Relaxed point defects in AgNaSiBeS4 (I-4)

Each is one defect in a periodic cell, named by the atoms that it adds and removes. Nearby atoms may have rearranged, and its site needn't be the most stable one. Unless it was free, the lattice is the bulk crystal's, which may come from another functional.

P in place of one S atom (Ag6Be6Na6PS23Si6, charge -1), relaxed in r2SCAN:
48
Lattice="-2.9191 -8.7572 -4.6049 -2.9191 8.7572 -4.6049 8.7572 2.9191 -4.6049" pbc="T T T"
Na 2.824 -0.029 -11.456
Be -0.002 2.879 -11.462
Na 2.916 5.812 -11.272
S -1.505 1.842 -10.384
S 4.314 1.874 -10.347
S 1.391 3.898 -10.262
S 4.479 7.699 -10.261
S 1.386 -1.842 -10.158
Ag 5.754 -0.022 -9.315
Si 2.95 -2.902 -9.152
Ag -0.003 5.8 -9.178
Si 2.96 8.728 -9.186
Ag -0.124 0.087 -9.102
Si 2.911 2.915 -9.065
Ag 5.775 5.571 -8.943
S 3.952 10.263 -8.069
S 1.94 -4.402 -8.004
S 4.023 -1.46 -8.008
S -2.009 -1.406 -8.026
S 1.851 1.364 -8
S -4.017 1.471 -8.031
S -1.864 4.31 -8.015
S 1.912 7.282 -8.025
P 3.972 4.345 -7.812
Na -0.046 -2.918 -7.084
Be 2.917 -0.051 -6.88
Be -3.025 0.004 -6.869
Na 6.059 2.793 -6.949
Be -2.914 5.786 -6.908
Be 2.907 5.883 -6.81
Na 0.05 2.882 -6.695
S -1.464 -4.82 -5.804
S -1.517 0.962 -5.768
S -1.531 6.924 -5.793
S 1.49 -1.111 -5.747
S 4.392 0.945 -5.741
S 7.327 4.835 -5.74
S 1.406 4.892 -5.679
Ag 3.696 3.415 -5.435
Ag -2.918 -8.729 -4.607
Si -0.025 -5.852 -4.603
Si -0.02 -0.056 -4.632
Si -0.099 5.882 -4.588
S -1.012 -1.641 -3.585
S 0.965 1.495 -3.581
S -1.119 4.369 -3.452
Na 2.87 0.036 -2.513
Be -0.021 2.917 -2.354

P in place of one S atom (Ag6Be6Na6PS23Si6, charge +1), loosely relaxed in r2SCAN:
48
Lattice="-2.9191 -8.7572 -4.6049 -2.9191 8.7572 -4.6049 8.7572 2.9191 -4.6049" pbc="T T T"
Be -0.032 2.737 -11.612
Na 3.012 0.125 -10.979
S 1.382 3.875 -10.553
S 4.531 7.721 -10.622
S -1.501 1.725 -10.476
S 1.329 -1.768 -10.044
S 4.546 2.153 -9.976
Si 3.165 8.646 -9.343
Si 2.82 3.13 -9.203
Si 2.897 -2.917 -9.147
Ag -0.126 0.175 -8.958
S 2.264 6.73 -8.378
S -1.883 4.368 -8.252
P 3.704 5.058 -8.285
S 3.984 -1.391 -8.088
S -3.989 1.404 -8.119
S 4.076 10.054 -8.052
S 1.894 -4.466 -8.047
S 1.949 1.601 -7.962
S -1.993 -1.436 -7.909
Na 5.639 2.907 -7.073
Na 5.841 -2.938 -7.002
Na -0.014 -2.92 -6.949
Be 2.97 0.039 -6.901
Na -0.007 3.068 -6.935
Be -2.956 0.102 -6.847
Be 2.931 5.835 -6.442
S -1.382 6.923 -5.878
S -1.509 -4.862 -5.833
S 1.492 -0.978 -5.791
S -1.426 1.14 -5.826
S 7.197 4.792 -5.79
S 1.423 4.807 -5.566
S 4.378 0.899 -5.528
Ag 2.734 -3.077 -5.029
Si -0.029 -5.922 -4.71
Si -0.009 0.067 -4.65
Ag -2.766 -2.993 -4.585
Ag -2.905 2.934 -4.61
Si -0.093 5.899 -4.512
Ag 2.829 2.961 -4.411
S -1.016 -1.422 -3.504
S 0.984 1.484 -3.417
S -1.19 4.446 -3.38
Na 3.066 -0.174 -2.853
Be 0.119 -2.864 -2.46
Be -0.116 2.935 -2.321
Ag -0.007 -0.034 -0.13

P in place of one S atom (Ag6Be6Na6PS23Si6, atomic moments summing to 0.6 μB), loosely relaxed in r2SCAN:
48
Lattice="-2.9191 -8.7572 -4.6049 -2.9191 8.7572 -4.6049 8.7572 2.9191 -4.6049" pbc="T T T"
Na 2.889 -0.013 -11.796
S 1.437 -1.784 -10.372
S 4.26 1.796 -10.375
S -1.441 1.874 -10.379
S 1.42 3.96 -10.406
S 4.444 7.622 -10.22
Ag 5.83 -5.755 -9.187
Si 2.903 -2.868 -9.237
Ag -0.04 0.028 -9.187
Ag 5.775 0.017 -9.229
Si -2.878 2.867 -9.151
Si 2.827 2.887 -9.184
Ag -0.036 5.753 -9.209
Ag 5.727 5.679 -8.915
S 1.86 -4.359 -8.101
S 3.919 -1.415 -8.068
S 1.813 7.334 -8.094
S 3.899 10.298 -8.148
S -1.896 -1.441 -7.992
S -3.932 1.388 -8.012
S 1.758 1.459 -7.977
S -1.791 4.253 -7.937
P 3.888 4.312 -7.86
Na 6.058 2.84 -7.066
Na 5.837 -2.9 -6.974
Be 2.884 -5.816 -6.939
Na -0.036 -2.972 -6.863
Be 2.846 -0.003 -6.927
Be 2.878 5.969 -6.932
Na -0.062 8.752 -6.85
Be -2.998 -0.084 -6.821
Be -2.861 5.694 -6.829
Na -0.014 2.814 -6.4
S 4.416 0.989 -5.897
S 7.306 4.829 -5.765
S 1.446 4.921 -5.796
S -1.468 -4.865 -5.664
S 1.479 -1.084 -5.739
S -1.536 6.85 -5.653
S -1.618 0.882 -5.545
Ag 3.49 3.333 -5.436
Si 5.821 0.002 -4.626
Si 0.008 -0.103 -4.53
Si -0.002 5.859 -4.549
S -0.951 -1.707 -3.477
S 1.043 1.447 -3.521
S -0.974 4.287 -3.472
Be 0.058 2.86 -2.291
